Relaxed structures: Sr(001) on Ti2N(101) (anti-rutile structure)

The metal film is strained to fit the substrate, and the learned potential PET-MAD placed it. DFT then relaxed the substrate's upper half and the film's two nearest planes, with the rest of the film rigid.

The interface (32 N, 24 Sr and 64 Ti atoms), relaxed in r2SCAN+rVV10:
120
Lattice="0 -9.8499 0 11.5528 -4.9249 0 0 0 31.3375" pbc="T T F"
Ti 7.309 -11.367 5.503
Ti 4.415 -10.8 5.5
Ti 10.192 -10.8 5.5
Ti 1.533 -6.443 5.503
Ti 7.309 -6.443 5.503
Ti 4.415 -5.875 5.5
Ti 10.192 -5.875 5.5
Ti 1.533 -1.518 5.503
N 11.339 -12.368 5.941
N 2.673 -9.793 5.941
N 8.45 -9.793 5.941
N 5.563 -7.443 5.941
N 11.339 -7.443 5.941
N 2.673 -4.868 5.941
N 8.45 -4.868 5.941
N 5.563 -2.518 5.941
Ti 9.596 -13.219 6.743
Ti 0.93 -8.944 6.745
Ti 6.706 -8.944 6.745
Ti 3.819 -8.294 6.743
Ti 9.596 -8.294 6.743
Ti 0.93 -4.019 6.745
Ti 6.706 -4.019 6.745
Ti 3.819 -3.369 6.743
Ti 5.643 -11.336 7.863
Ti 11.419 -11.336 7.863
Ti 2.755 -10.827 7.863
Ti 8.531 -10.827 7.863
Ti 5.643 -6.412 7.863
Ti 11.419 -6.412 7.863
Ti 2.755 -5.902 7.863
Ti 8.531 -5.902 7.863
N 9.719 -12.32 8.602
N 1.055 -9.843 8.602
N 6.831 -9.843 8.602
N 3.942 -7.395 8.602
N 9.719 -7.395 8.602
N 1.055 -4.918 8.602
N 6.831 -4.918 8.602
N 3.942 -2.47 8.602
Ti 10.955 -13.774 9.362
Ti 5.178 -8.849 9.362
Ti 10.955 -8.849 9.362
Ti 2.29 -8.388 9.362
Ti 8.067 -8.388 9.362
Ti 5.178 -3.924 9.362
Ti 2.29 -3.463 9.362
Ti 8.067 -3.463 9.362
Ti 4.025 -11.335 10.413
Ti 9.79 -11.322 10.442
Ti 6.908 -10.839 10.433
Ti 4.021 -6.408 10.413
Ti 9.787 -6.396 10.437
Ti 1.129 -5.902 10.423
Ti 6.908 -5.914 10.434
Ti 1.126 -0.98 10.422
N 2.363 -7.392 11.145
N 2.361 -2.474 11.14
N 8.133 -12.298 11.201
N 5.253 -9.856 11.166
N 11.021 -9.847 11.18
N 8.131 -7.375 11.201
N 5.251 -4.929 11.162
N 11.018 -4.926 11.179
Ti 9.318 -13.795 11.937
Ti 3.55 -8.907 11.893
Ti 9.324 -8.863 11.939
Ti 6.44 -8.36 11.946
Ti 0.648 -8.334 11.894
Ti 3.55 -3.981 11.895
Ti 0.656 -3.418 11.906
Ti 6.442 -3.432 11.938
Ti 5.319 -10.824 12.991
Ti 2.49 -6.505 12.977
Ti 5.318 -5.894 12.981
Ti 11.15 -5.808 13.047
Ti 2.486 -1.597 12.96
Ti 8.219 -11.338 13.078
Ti 11.159 -10.719 13.058
Ti 8.21 -6.421 13.078
N 6.461 -12.278 13.847
N 3.58 -9.987 13.821
N 0.778 -7.296 13.844
N 3.603 -5.045 13.829
N 9.414 -9.838 13.857
N 6.433 -7.351 13.864
N 9.414 -4.938 13.87
N 0.801 -2.37 13.861
Ti 1.867 -8.944 14.189
Ti 10.62 -13.217 14.284
Ti 4.752 -8.472 14.315
Ti 10.635 -8.283 14.302
Ti 1.888 -4.01 14.267
Ti 4.787 -3.529 14.31
Ti 7.748 -8.784 14.366
Ti 7.739 -3.886 14.361
Sr 2.343 -1.503 16.209
Sr 6.339 -11.23 16.31
Sr 9.955 -10.558 16.334
Sr 1.949 -6.764 16.301
Sr 6.045 -6.268 16.334
Sr 9.929 -5.61 16.435
Sr 4.391 -9.044 19.361
Sr 8.495 -8.1 19.446
Sr 2.828 -4.807 19.538
Sr 6.884 -3.707 19.522
Sr 10.756 -12.063 19.782
Sr 0.703 -1.182 19.906
Sr 7.61 -10.605 22.651
Sr 11.461 -8.964 22.651
Sr 1.833 -8.143 22.651
Sr 5.684 -6.501 22.651
Sr 9.535 -4.86 22.651
Sr 3.759 -2.397 22.651
Sr 10.498 -11.837 25.684
Sr 4.721 -9.374 25.684
Sr 8.572 -7.733 25.684
Sr 2.796 -5.27 25.684
Sr 6.647 -3.629 25.684
Sr 0.871 -1.166 25.684

The strained film alone (24 Sr atoms), relaxed in r2SCAN+rVV10:
24
Lattice="0 -9.8499 0 11.5528 -4.9249 0 0 0 31.3375" pbc="T T F"
Sr 11.306 -8.864 16.629
Sr 1.92 -8.246 16.672
Sr 9.497 -4.716 16.749
Sr 3.72 -2.493 16.725
Sr 7.45 -10.583 16.766
Sr 5.714 -6.5 16.789
Sr 10.524 -11.826 19.626
Sr 2.791 -5.249 19.634
Sr 4.655 -9.377 19.684
Sr 8.539 -7.737 19.671
Sr 6.656 -3.632 19.742
Sr 0.816 -1.188 19.664
Sr 7.61 -10.605 22.651
Sr 11.461 -8.964 22.651
Sr 1.833 -8.143 22.651
Sr 5.684 -6.501 22.651
Sr 9.535 -4.86 22.651
Sr 3.759 -2.397 22.651
Sr 10.498 -11.837 25.684
Sr 4.721 -9.374 25.684
Sr 8.572 -7.733 25.684
Sr 2.796 -5.27 25.684
Sr 6.647 -3.629 25.684
Sr 0.871 -1.166 25.684

The substrate's slab alone (32 N and 64 Ti atoms), relaxed in r2SCAN+rVV10:
96
Lattice="0 -9.8499 0 11.5528 -4.9249 0 0 0 31.3375" pbc="T T F"
Ti 7.309 -11.367 5.503
Ti 4.415 -10.8 5.5
Ti 10.192 -10.8 5.5
Ti 1.533 -6.443 5.503
Ti 7.309 -6.443 5.503
Ti 4.415 -5.875 5.5
Ti 10.192 -5.875 5.5
Ti 1.533 -1.518 5.503
N 11.339 -12.368 5.941
N 2.673 -9.793 5.941
N 8.45 -9.793 5.941
N 5.563 -7.443 5.941
N 11.339 -7.443 5.941
N 2.673 -4.868 5.941
N 8.45 -4.868 5.941
N 5.563 -2.518 5.941
Ti 9.596 -13.219 6.743
Ti 0.93 -8.944 6.745
Ti 6.706 -8.944 6.745
Ti 3.819 -8.294 6.743
Ti 9.596 -8.294 6.743
Ti 0.93 -4.019 6.745
Ti 6.706 -4.019 6.745
Ti 3.819 -3.369 6.743
Ti 5.643 -11.336 7.863
Ti 11.419 -11.336 7.863
Ti 2.755 -10.827 7.863
Ti 8.531 -10.827 7.863
Ti 5.643 -6.412 7.863
Ti 11.419 -6.412 7.863
Ti 2.755 -5.902 7.863
Ti 8.531 -5.902 7.863
N 9.719 -12.32 8.602
N 1.055 -9.843 8.602
N 6.831 -9.843 8.602
N 3.942 -7.395 8.602
N 9.719 -7.395 8.602
N 1.055 -4.918 8.602
N 6.831 -4.918 8.602
N 3.942 -2.47 8.602
Ti 10.955 -13.774 9.362
Ti 5.178 -8.849 9.362
Ti 10.955 -8.849 9.362
Ti 2.29 -8.388 9.362
Ti 8.067 -8.388 9.362
Ti 5.178 -3.924 9.362
Ti 2.29 -3.463 9.362
Ti 8.067 -3.463 9.362
Ti 4.025 -11.333 10.426
Ti 9.801 -11.333 10.426
Ti 6.913 -10.832 10.426
Ti 4.025 -6.408 10.426
Ti 9.801 -6.408 10.426
Ti 1.136 -5.907 10.426
Ti 6.913 -5.907 10.426
Ti 1.136 -0.982 10.426
N 8.131 -12.308 11.173
N 5.242 -9.857 11.172
N 11.018 -9.857 11.172
N 2.354 -7.383 11.173
N 8.131 -7.383 11.173
N 5.242 -4.932 11.172
N 11.018 -4.932 11.172
N 2.354 -2.458 11.173
Ti 3.526 -8.894 11.901
Ti 9.302 -8.894 11.901
Ti 0.638 -8.346 11.902
Ti 6.414 -8.346 11.902
Ti 3.526 -3.969 11.901
Ti 9.302 -3.969 11.901
Ti 0.638 -3.421 11.902
Ti 6.414 -3.421 11.902
Ti 8.266 -11.425 13.039
Ti 5.378 -10.741 13.038
Ti 11.155 -10.741 13.038
Ti 2.49 -6.5 13.039
Ti 8.266 -6.5 13.039
Ti 5.378 -5.816 13.038
Ti 11.155 -5.816 13.038
Ti 2.49 -1.575 13.039
N 6.508 -12.254 13.835
N 3.62 -9.912 13.834
N 9.396 -9.912 13.834
N 0.732 -7.329 13.835
N 6.508 -7.329 13.835
N 3.62 -4.987 13.834
N 9.396 -4.987 13.834
N 0.732 -2.404 13.835
Ti 10.517 -13.242 14.255
Ti 1.855 -8.922 14.256
Ti 7.632 -8.922 14.256
Ti 4.741 -8.317 14.255
Ti 10.518 -8.317 14.255
Ti 1.855 -3.997 14.256
Ti 7.632 -3.997 14.256
Ti 4.741 -3.392 14.255

The strained film alone (24 Sr atoms), relaxed in r2SCAN+rVV10:
24
Lattice="0 -9.8499 0 11.5528 -4.9249 0 0 0 31.3375" pbc="T T F"
Sr 7.66 -11.288 16.668
Sr 11.511 -9.646 16.668
Sr 1.884 -8.826 16.668
Sr 5.735 -7.184 16.668
Sr 9.586 -5.542 16.668
Sr 3.809 -3.08 16.668
Sr 10.547 -12.507 19.611
Sr 4.771 -10.044 19.611
Sr 8.622 -8.403 19.611
Sr 2.845 -5.94 19.611
Sr 6.696 -4.299 19.611
Sr 0.92 -1.836 19.611
Sr 7.657 -11.275 22.632
Sr 11.508 -9.633 22.632
Sr 1.88 -8.812 22.632
Sr 5.731 -7.171 22.632
Sr 9.582 -5.529 22.632
Sr 3.806 -3.066 22.632
Sr 10.545 -12.506 25.665
Sr 4.769 -10.043 25.665
Sr 8.619 -8.402 25.665
Sr 2.843 -5.939 25.665
Sr 6.694 -4.298 25.665
Sr 0.918 -1.835 25.665
